Trigonal La5As4Sb from first principles

La5As4Sb was derived from La5As4Bi (R-3m; itself a constructed crystal) by replacing Bi by Sb.

How was it computed?
r2SCAN: meta-GGA DFT (VASP), gave the structure
PBEsol: plane-wave DFT (VASP), relaxed for itself
SevenNet-l3i5: machine-learned potential, relaxed for itself
TPSS: meta-GGA DFT (VASP), at the r2SCAN geometry

Computing times, on virtual CPUs of a shared Intel Xeon server
Method | k-points | One run
r2SCAN (VASP) | 8×8×8 | 3.8 min on 16 CPUs
PBEsol (VASP) | 8×8×8 | 4.2 min on 8 CPUs
TPSS (VASP) | 8×8×8 | 46 min on 4 CPUs
MS0 (VASP) | 8×8×8 | 9.8 min on 4 CPUs
HSE06 (VASP) | 8×8×8 | 3 h on 16 CPUs
SevenNet-l3i5 | n/a | under 1 s on 1 CPU
One run is the wall time to compute the 10-atom cell from scratch, at fixed geometry with those k-points, plus any analysis of its bands, orbitals and charges, which differs between methods. HSE06 (VASP) takes its exact exchange from every second k-point along each axis.

The density of states is a broadened average over interpolated bands, and can be 20% or more from the value at the Fermi level itself.

Where are the atoms?
The crystal is trigonal, R-3m (No. 166, hexagonal axes), with a = 4.426 Å, c = 54.434 Å. Its sites are As 6c (0, 0, 0.0978), 6c (0, 0, 0.3007); La 3a (0, 0, 0), 6c (0, 0, 0.2032), 6c (0, 0, 0.3984); Sb 3b (0, 0, 1/2).

What is known of its stability?
At 0 K, SevenNet-l3i5 finds no imaginary vibration in a supercell of 40 atoms.

What does the calculation predict?
Method | Formation energy (eV/atom) | Volume per atom (Å³) | Bulk modulus (GPa) | Density of states at E_F (states/eV per atom)
r2SCAN | −1.785 | 30.79 | n/a | 0.08
PBEsol | −1.475 | 29.46 | n/a | 0.17
SevenNet-l3i5 | −1.534 | 30.74 | 62 | n/a
TPSS | n/a | n/a | n/a | 0.14

It has no band gap in r2SCAN, and the states at the Fermi level are mainly La d, Sb p and As p. It has none in HSE06 either.